Relaxed structures: In0.5Ga0.5P/In0.5Al0.5As0.75P0.25 on GaAs(001)

Each layer is strained to the substrate's lattice, and an alloy is one quasirandom cell.

A superlattice of the two layers (Al12As19Ga12In24P29), relaxed in r2SCAN:
96
Lattice="7.9917 0 0 0 7.9917 0 0 0 34.9527" pbc="T T T"
Ga 4.027 4.025 0.647
Ga 7.947 4.037 0.652
Ga 4.026 7.953 0.68
In 7.964 7.954 0.68
P 1.995 4 1.894
P 2.11 0.001 2.03
P 5.983 4.097 2.019
P 5.882 7.882 2.134
In 2.042 2.045 3.496
In 5.957 2.03 3.501
In 2.032 5.952 3.498
Ga 5.949 5.951 3.492
P 7.877 5.987 4.843
P 0.006 1.993 4.966
P 4.103 5.883 4.969
P 3.999 2.111 5.09
Ga 4.037 4.036 6.443
In 7.956 4.029 6.432
In 7.948 7.947 6.434
In 4.031 7.958 6.437
P 2.105 4.104 7.797
P 5.891 4 7.914
P 1.994 7.88 7.913
P 5.99 0.005 8.028
In 2.03 2.031 9.261
Ga 5.956 2.037 9.283
Ga 2.036 5.955 9.254
Ga 5.964 5.963 9.268
P 0.004 5.887 10.519
P 7.886 2.107 10.628
P 3.999 5.987 10.627
P 4.098 1.996 10.734
Ga 4.022 4.026 11.99
Ga 7.957 4.035 11.977
Ga 4.034 7.953 11.994
In 7.96 7.958 11.985
P 1.994 3.999 13.243
P 2.109 0.001 13.334
P 5.989 4.101 13.341
P 5.887 7.883 13.446
In 2.04 2.027 14.823
In 5.962 2.029 14.812
In 2.035 5.969 14.824
Ga 5.955 5.958 14.808
P 7.876 6 16.174
P -0.001 1.983 16.29
P 4.112 5.893 16.292
P 4.007 2.093 16.405
Al 4.038 4.024 17.737
In 7.953 4.027 17.748
In 4.061 7.958 17.786
In 7.916 7.953 17.78
As 2.11 4.112 19.207
As 5.881 3.993 19.318
As 1.993 7.895 19.333
P 5.99 0.003 19.425
Al 5.961 1.983 20.727
Al 5.968 6.009 20.712
In 2.044 2.045 20.789
Al 2.037 5.963 20.77
As 7.976 5.886 22.09
As 7.866 2.103 22.211
As 4.026 5.999 22.205
As 4.139 1.991 22.341
Al 4.08 4.041 23.678
Al 7.908 4.036 23.667
Al 4.078 7.945 23.693
In 7.926 7.953 23.668
As 1.992 4.016 24.964
P 5.998 4.123 25.084
As 2.104 7.978 25.082
P 5.895 7.873 25.188
In 5.957 2.03 26.54
In 2.039 2.035 26.634
Al 6.002 5.97 26.586
In 1.988 5.963 26.687
P 7.851 5.999 28.042
As 7.963 1.983 28.154
As 4.136 5.892 28.155
As 4.031 2.095 28.276
Al 4.043 4.034 29.706
In 7.932 4.065 29.667
In 7.897 7.912 29.701
In 4.068 7.953 29.742
As 2.089 4.117 31.132
As 5.888 4.002 31.282
As 1.975 7.885 31.253
P 5.997 7.985 31.385
In 2.022 2.041 32.702
Al 5.971 1.98 32.678
Al 2.027 5.962 32.703
Al 5.965 6.011 32.686
As 7.986 5.9 34.046
As 4.002 6.001 34.148
As 4.111 1.983 34.249
As 7.877 2.093 34.161
